Relaxed crystal structures

MnSnWO6 (P42nm), relaxed in r2SCAN+U:
{"group": "P4_2nm", "cell": {"a": 4.756, "c": 9.378}, "sites": [["Mn", "2a", 0, 0, 0], ["W", "2a", 0, 0, 0.333], ["Sn", "2a", 0, 0, 0.67], ["O", "4c", 0.3149, 0.3149, 0.9932], ["O", "4c", 0.2864, 0.2864, 0.3273], ["O", "4c", 0.3026, 0.3026, 0.688]]}

K2MnWO5 (P4mm), relaxed in r2SCAN+U:
{"group": "P4mm", "cell": {"a": 5.613, "c": 4.014}, "sites": [["K", "2c", 0.5, 0, 0.5], ["Mn", "1a", 0, 0, -0.0153], ["W", "1b", 0.5, 0.5, 0.0256], ["O", "4d", 0.2604, 0.2604, 0.9783], ["O", "1b", 0.5, 0.5, 0.4789]]}

Pb2MnWO6 (R3m), relaxed in r2SCAN+U:
{"group": "R3m", "cell": {"a": 5.76, "c": 14.283}, "sites": [["Pb", "3a", 0, 0, 0.278], ["Pb", "3a", 0, 0, 0.7727], ["Mn", "3a", 0, 0, 0.0073], ["W", "3a", 0, 0, 0.5002], ["O", "9b", 0.1824, 0.8176, 0.0762], ["O", "9b", 0.8292, 0.1708, 0.8995]]}

Pb2MnWO6 (R-3), relaxed in r2SCAN+U:
{"group": "R-3", "cell": {"a": 5.777, "c": 13.76}, "sites": [["Pb", "6c", 0, 0, 0.2547], ["Mn", "3a", 0, 0, 0], ["W", "3b", 0, 0, 0.5], ["O", "18f", 0.2422, 0.8814, 0.0854]]}
